Relaxed structures: F-43m BAs(110) on Ia-3d Y3Al5O12(110)

6 cells of BAs(110) on 1 of Y3Al5O12(110), with [1-10] along [1-1-1]; the film is strained by +2.3% and +2.3% in the plane and −0.5% along its normal. The learned potential PET-MAD placed the film on the substrate, for up to three pairs of terminations. DFT then relaxed up to 6 Å on each side of the interface, with the rest of the substrate held and the rest of the film rigid, and the same atoms of each slab alone.

The interface (50 Al, 84 As, 84 B, 120 O and 30 Y atoms), relaxed in r2SCAN+rVV10:
368
Lattice="10.3752 0 0 -3.4584 9.7819 0 0 0 60.48" pbc="T T F"
O 2.892 2.296 7.875
O 6.025 1.923 7.974
Y 6.268 4.743 8.229
Al 4.393 2.214 8.641
O -0.396 4.885 8.584
Y 1.126 3.179 8.743
O 2.365 5.058 8.652
O 9.148 1.067 8.87
Al 7.525 1.707 8.963
O 2.607 8.514 8.982
Y 0.945 6.583 9.068
O 4.731 6.338 9.211
O 7.456 6.003 9.322
Al 4.174 7.964 9.277
O 7.617 3.453 9.412
O 4.798 3.785 9.403
O 0.262 8.615 9.947
O 1.243 1.221 9.957
Al -1.569 4.86 10.007
Al 3.474 4.933 10.082
Al 10.16 0.236 10.162
Al 1.756 9.605 10.201
O 5.304 8.722 10.332
O 6.725 1.007 10.424
O 4.188 1.4 10.431
O 2.338 3.563 10.769
O -0.522 6.25 10.832
O 2.372 6.262 10.937
Al 2.487 1.818 10.993
O -0.543 3.616 10.961
O -2.572 8.49 11.025
Y 6.206 6.728 11.067
Al -0.863 7.964 11.097
Y 6.189 3.144 11.228
O 4.669 4.9 11.641
O 7.504 4.935 11.669
O 9.819 0.797 11.876
O 2.14 9.021 11.891
Al 9.49 2.49 12.237
Y 0.882 4.869 12.179
Y 7.756 0.021 12.311
Al 2.604 7.348 12.286
O 2.281 1.379 12.72
O 7.802 2.295 12.708
O 4.287 7.559 12.691
O -0.493 8.421 12.81
Y -2.606 9.163 13.24
Y 4.281 0.581 13.319
O 5.27 2.787 13.288
Al 4.314 4.298 13.256
Al 7.79 5.514 13.292
O 6.797 6.979 13.318
O 0.138 3.12 13.517
O 1.591 6.662 13.517
O 2.621 3.998 13.66
O -0.892 5.784 13.66
O 6.45 0.593 14.181
O 5.654 9.189 14.181
Al 1.729 2.446 14.349
Al 6.917 2.446 14.349
Al 0 7.336 14.349
Al 5.188 7.336 14.349
O 7.383 4.298 14.516
O 4.721 5.483 14.516
O 0.837 0.893 15.037
O 0.892 8.889 15.037
O 3.321 1.771 15.18
O -1.592 8.011 15.18
O 8.508 2.062 15.348
O 3.596 7.72 15.348
Al 9.511 0.611 15.407
Y -0.865 4.28 15.407
Y 2.594 5.502 15.407
Al 2.594 9.171 15.407
O 1.263 3.517 15.869
O 0.467 6.264 15.869
O 6.025 2.625 16.037
O 6.08 7.157 16.037
Y 2.594 0 16.466
Al 4.323 2.446 16.466
Y 6.052 4.891 16.466
Al -2.594 7.336 16.466
O 3.925 4.11 16.895
O 8.18 5.672 16.895
O 9.209 0.083 17.063
O 2.895 9.699 17.063
Y 7.781 1.834 17.525
Al 0.865 3.057 17.525
Al 0.865 6.725 17.525
Y 4.323 7.948 17.525
O -0.837 3.518 17.584
O 2.567 6.264 17.584
O 4.021 1.276 17.752
O -2.292 8.506 17.752
O 1.166 1.358 17.895
O 0.563 8.424 17.895
O 7.054 3.833 18.416
O 5.05 5.949 18.416
Al 0 0 18.584
Al 5.188 0 18.584
Al -1.729 4.891 18.584
Al 3.458 4.891 18.584
O 1.867 3.833 18.752
O -0.138 5.949 18.752
O 6.354 1.358 19.273
O 5.751 8.424 19.273
O 9.209 1.276 19.416
O 2.895 8.506 19.416
Y 2.594 1.834 19.643
Al 6.052 3.057 19.643
O 4.35 3.518 19.584
O 7.754 6.264 19.584
Al 6.052 6.725 19.643
Y -0.865 7.948 19.643
O 4.021 0.083 20.105
O -2.292 9.699 20.105
O -1.263 4.11 20.273
O 2.992 5.672 20.273
Y 7.781 0 20.702
Al -0.865 2.446 20.702
Y 0.865 4.891 20.702
Al 2.594 7.336 20.702
O 0.837 2.625 21.131
O 0.892 7.157 21.131
O 6.45 3.517 21.299
O 5.654 6.264 21.299
Al 4.323 0.611 21.761
O 3.321 2.062 21.82
Y 4.323 4.28 21.761
Y 7.781 5.502 21.761
O -1.592 7.72 21.82
Al -2.594 9.171 21.761
O 8.508 1.771 21.988
O 3.596 8.011 21.988
O 6.025 0.893 22.131
O 6.08 8.889 22.131
O 2.196 4.298 22.652
O -0.467 5.483 22.652
Al 1.729 2.446 22.82
Al 6.917 2.446 22.82
Al 0 7.336 22.82
Al 5.188 7.336 22.82
O 1.263 0.593 22.988
O 0.467 9.189 22.988
O 7.848 3.982 23.514
O 4.304 5.759 23.485
O 5.316 3.142 23.628
O 6.822 6.659 23.674
O 0.134 2.805 23.826
Al 2.59 5.529 23.838
Y 9.498 0.611 23.893
Al -0.82 4.275 23.884
O 1.619 6.998 23.861
Y 2.633 9.179 23.886
O 7.37 1.415 24.351
O 4.625 8.253 24.392
O 2.569 2.28 24.498
O -0.86 7.538 24.522
Y 2.579 0.006 24.828
Al 4.252 2.535 24.881
Y 6.151 4.853 24.916
Al -2.549 7.328 24.974
O 4.624 0.869 25.261
O -2.939 9.03 25.33
O -0.496 4.804 25.537
O 2.314 4.935 25.452
O 9.463 1.322 26.005
Al 7.803 1.926 25.987
Y 0.897 3.083 26.065
Y 0.972 6.744 26.127
Al 4.127 7.617 26.068
O 2.685 8.768 26.108
O 4.645 3.583 26.237
O 4.974 6.031 26.328
O 7.627 6.118 26.259
O 7.425 3.595 26.485
Al 5.012 0.226 26.859
Al 3.482 4.993 26.938
O 5.384 8.467 27.044
O 0.214 8.78 27.038
Al -3.353 9.73 27.028
O 1.633 1.13 27.08
Al -1.538 4.888 27.082
O 6.684 1.189 27.185
O 2.875 6.666 27.27
O 2.452 3.654 27.632
O -0.505 6.279 27.75
O -0.726 3.413 27.79
O -2.533 8.326 27.908
O 4.325 1.405 28.127
Y 5.85 3.074 28.079
Y 6.328 6.691 28.053
Al 2.684 2.032 28.207
Al -0.884 7.934 28.153
Y 4.167 9.426 28.431
O 9.732 0.626 28.5
O 4.655 5.079 28.922
Al 9.344 2.209 29.007
O 7.611 5.148 29.044
O 7.774 1.406 29.766
B 4.417 4.713 30.268
B 7.699 4.797 30.409
As 2.578 3.518 30.52
As -0.849 8.699 30.603
As 5.988 8.659 30.659
As 2.561 8.768 30.663
B 7.76 0.427 30.829
As 6.05 3.574 30.818
As -0.84 3.711 30.818
B 0.936 4.629 30.995
B -2.643 9.636 31.016
B 0.852 9.72 31.073
As 4.292 6.167 32.168
As 7.737 6.182 32.198
As 0.9 6.209 32.295
B -0.892 7.356 32.31
B 2.619 7.432 32.323
B 6.002 7.402 32.333
As 0.842 1.328 32.414
As 4.303 1.371 32.447
B 2.568 2.527 32.392
B -0.88 2.528 32.513
B 6.042 2.517 32.515
As 7.771 1.363 32.567
As 2.582 3.774 34.043
B 4.298 5.004 33.981
B 7.762 4.996 33.994
As -0.878 8.601 34.022
As 2.584 8.625 34.04
As 6.027 8.6 34.042
B 0.846 0.02 34.064
B 4.298 0.033 34.073
B 7.776 0.039 34.108
As -0.873 3.795 34.095
As 6.024 3.797 34.087
B 0.86 4.975 34.053
As 0.848 1.308 35.729
As 4.307 1.308 35.729
As 7.765 1.308 35.729
B -0.881 2.522 35.73
B 2.578 2.522 35.73
B 6.036 2.522 35.73
As 0.848 6.199 35.729
As 4.307 6.199 35.729
As 7.765 6.199 35.729
B -0.881 7.412 35.73
B 2.578 7.412 35.73
B 6.036 7.412 35.73
B 0.849 0.076 37.412
B 4.307 0.076 37.412
B 7.765 0.076 37.412
As -0.881 3.753 37.411
As 2.577 3.753 37.411
As 6.036 3.753 37.411
B 0.849 4.967 37.412
B 4.307 4.967 37.412
B 7.765 4.967 37.412
As -0.881 8.644 37.411
As 2.577 8.644 37.411
As 6.036 8.644 37.411
As 0.848 1.308 39.094
As 4.307 1.308 39.094
As 7.765 1.308 39.094
B -0.881 2.522 39.094
B 2.578 2.522 39.094
B 6.036 2.522 39.094
As 0.848 6.199 39.094
As 4.307 6.199 39.094
As 7.765 6.199 39.094
B -0.881 7.412 39.094
B 2.578 7.412 39.094
B 6.036 7.412 39.094
B 0.849 0.076 40.777
B 4.307 0.076 40.777
B 7.765 0.076 40.777
As -0.881 3.753 40.776
As 2.577 3.753 40.776
As 6.036 3.753 40.776
B 0.849 4.967 40.777
B 4.307 4.967 40.777
B 7.765 4.967 40.777
As -0.881 8.644 40.776
As 2.577 8.644 40.776
As 6.036 8.644 40.776
As 0.848 1.308 42.458
As 4.307 1.308 42.458
As 7.765 1.308 42.458
B -0.881 2.522 42.459
B 2.578 2.522 42.459
B 6.036 2.522 42.459
As 0.848 6.199 42.458
As 4.307 6.199 42.458
As 7.765 6.199 42.458
B -0.881 7.412 42.459
B 2.578 7.412 42.459
B 6.036 7.412 42.459
B 0.849 0.076 44.142
B 4.307 0.076 44.142
B 7.765 0.076 44.142
As -0.881 3.753 44.141
As 2.577 3.753 44.141
As 6.036 3.753 44.141
B 0.849 4.967 44.142
B 4.307 4.967 44.142
B 7.765 4.967 44.142
As -0.881 8.644 44.141
As 2.577 8.644 44.141
As 6.036 8.644 44.141
As 0.848 1.308 45.823
As 4.307 1.308 45.823
As 7.765 1.308 45.823
B -0.881 2.522 45.824
B 2.578 2.522 45.824
B 6.036 2.522 45.824
As 0.848 6.199 45.823
As 4.307 6.199 45.823
As 7.765 6.199 45.823
B -0.881 7.412 45.824
B 2.578 7.412 45.824
B 6.036 7.412 45.824
B 0.849 0.076 47.506
B 4.307 0.076 47.506
B 7.765 0.076 47.506
As -0.881 3.753 47.505
As 2.577 3.753 47.505
As 6.036 3.753 47.505
B 0.849 4.967 47.506
B 4.307 4.967 47.506
B 7.765 4.967 47.506
As -0.881 8.644 47.505
As 2.577 8.644 47.505
As 6.036 8.644 47.505
As 0.847 1.297 49.185
As 4.306 1.297 49.185
As 7.764 1.297 49.185
B -0.881 2.513 49.178
B 2.577 2.513 49.178
B 6.036 2.513 49.178
As 0.847 6.188 49.185
As 4.306 6.188 49.185
As 7.764 6.188 49.185
B -0.881 7.404 49.178
B 2.577 7.404 49.178
B 6.036 7.404 49.178
B 0.846 0.072 50.875
B 4.304 0.072 50.875
B 7.763 0.072 50.875
As -0.883 3.792 50.873
As 2.575 3.792 50.873
As 6.034 3.792 50.873
B 0.846 4.963 50.875
B 4.304 4.963 50.875
B 7.763 4.963 50.875
As -0.883 8.683 50.873
As 2.575 8.683 50.873
As 6.034 8.683 50.873
B 2.576 2.258 52.148
B 6.035 2.258 52.148
B 9.493 2.258 52.148
B -0.882 7.149 52.148
B 2.576 7.149 52.148
B 6.035 7.149 52.148
As 0.847 1.266 52.645
As 4.305 1.266 52.645
As 7.763 1.266 52.645
As 0.847 6.157 52.645
As 4.305 6.157 52.645
As 7.763 6.157 52.645

The strained slab of F-43m BAs(110) alone (84 As and 84 B atoms), relaxed in r2SCAN+rVV10:
168
Lattice="10.3752 0 0 -3.4584 9.7819 0 0 0 35.84" pbc="T T F"
As -0.873 3.687 6.884
As 2.585 3.688 6.883
As 6.043 3.686 6.883
As -0.873 8.579 6.884
As 2.585 8.578 6.883
As 6.043 8.578 6.883
B 0.856 4.679 7.402
B 4.315 4.68 7.402
B 7.772 4.678 7.403
B -2.603 9.569 7.403
B 0.856 9.571 7.4
B 4.314 9.57 7.402
As 0.855 1.334 8.67
As 4.313 1.334 8.669
As 7.772 1.333 8.67
B -0.874 2.507 8.67
B 2.584 2.507 8.67
B 6.043 2.506 8.67
As 0.856 6.225 8.67
As 4.314 6.225 8.67
As 7.773 6.224 8.67
B -0.874 7.398 8.671
B 2.585 7.398 8.67
B 6.044 7.397 8.67
As -0.873 3.734 10.347
As 2.585 3.734 10.347
As 6.043 3.734 10.347
As -0.873 8.626 10.348
As 2.585 8.625 10.347
As 6.043 8.625 10.347
B 0.855 0.049 10.359
B 4.314 0.05 10.359
B 7.773 0.049 10.36
B 0.856 4.94 10.36
B 4.314 4.94 10.359
B 7.773 4.94 10.36
As 0.856 1.292 12.031
As 4.315 1.292 12.031
As 7.773 1.292 12.031
B -0.873 2.506 12.032
B 2.586 2.506 12.032
B 6.044 2.506 12.032
As 0.856 6.183 12.031
As 4.315 6.183 12.031
As 7.773 6.183 12.031
B -0.873 7.396 12.032
B 2.586 7.396 12.032
B 6.044 7.396 12.032
B 0.857 0.06 13.714
B 4.315 0.06 13.714
B 7.774 0.06 13.714
As -0.873 3.737 13.714
As 2.586 3.737 13.714
As 6.044 3.737 13.714
B 0.857 4.951 13.714
B 4.315 4.951 13.714
B 7.773 4.951 13.714
As -0.873 8.628 13.714
As 2.586 8.628 13.714
As 6.044 8.628 13.714
As 0.856 1.292 15.396
As 4.315 1.292 15.396
As 7.773 1.292 15.396
B -0.873 2.506 15.397
B 2.586 2.506 15.397
B 6.044 2.506 15.397
As 0.856 6.183 15.396
As 4.315 6.183 15.396
As 7.773 6.183 15.396
B -0.873 7.396 15.397
B 2.586 7.396 15.397
B 6.044 7.396 15.397
B 0.857 0.06 17.079
B 4.315 0.06 17.079
B 7.774 0.06 17.079
As -0.873 3.737 17.078
As 2.586 3.737 17.078
As 6.044 3.737 17.078
B 0.857 4.951 17.079
B 4.315 4.951 17.079
B 7.773 4.951 17.079
As -0.873 8.628 17.078
As 2.586 8.628 17.078
As 6.044 8.628 17.078
As 0.856 1.292 18.761
As 4.315 1.292 18.761
As 7.773 1.292 18.761
B -0.873 2.506 18.761
B 2.586 2.506 18.761
B 6.044 2.506 18.761
As 0.856 6.183 18.761
As 4.315 6.183 18.761
As 7.773 6.183 18.761
B -0.873 7.396 18.761
B 2.586 7.396 18.761
B 6.044 7.396 18.761
B 0.857 0.06 20.444
B 4.315 0.06 20.444
B 7.774 0.06 20.444
As -0.873 3.737 20.443
As 2.586 3.737 20.443
As 6.044 3.737 20.443
B 0.857 4.951 20.444
B 4.315 4.951 20.444
B 7.773 4.951 20.444
As -0.873 8.628 20.443
As 2.586 8.628 20.443
As 6.044 8.628 20.443
As 0.856 1.292 22.125
As 4.315 1.292 22.125
As 7.773 1.292 22.125
B -0.873 2.506 22.126
B 2.586 2.506 22.126
B 6.044 2.506 22.126
As 0.856 6.183 22.125
As 4.315 6.183 22.125
As 7.773 6.183 22.125
B -0.873 7.396 22.126
B 2.586 7.396 22.126
B 6.044 7.396 22.126
B 0.857 0.06 23.808
B 4.315 0.06 23.808
B 7.774 0.06 23.808
As -0.873 3.737 23.808
As 2.586 3.737 23.808
As 6.044 3.737 23.808
B 0.857 4.951 23.808
B 4.315 4.951 23.808
B 7.773 4.951 23.808
As -0.873 8.628 23.808
As 2.586 8.628 23.808
As 6.044 8.628 23.808
As 0.856 1.281 25.487
As 4.314 1.281 25.487
As 7.772 1.281 25.487
B -0.873 2.497 25.48
B 2.585 2.497 25.48
B 6.044 2.497 25.48
As 0.855 6.172 25.487
As 4.314 6.172 25.487
As 7.772 6.172 25.487
B -0.873 7.388 25.48
B 2.585 7.388 25.48
B 6.044 7.388 25.48
B 0.854 0.056 27.177
B 4.312 0.056 27.177
B 7.771 0.056 27.177
As -0.875 3.776 27.175
As 2.584 3.776 27.175
As 6.042 3.776 27.175
B 0.854 4.947 27.177
B 4.312 4.947 27.177
B 7.771 4.947 27.177
As -0.875 8.667 27.175
As 2.584 8.667 27.175
As 6.042 8.667 27.175
B 2.584 2.242 28.45
B 6.043 2.242 28.45
B 9.501 2.242 28.45
B -0.874 7.133 28.45
B 2.584 7.133 28.45
B 6.043 7.133 28.45
As 0.855 1.25 28.947
As 4.313 1.25 28.947
As 7.771 1.25 28.947
As 0.855 6.141 28.947
As 4.313 6.141 28.947
As 7.771 6.141 28.947
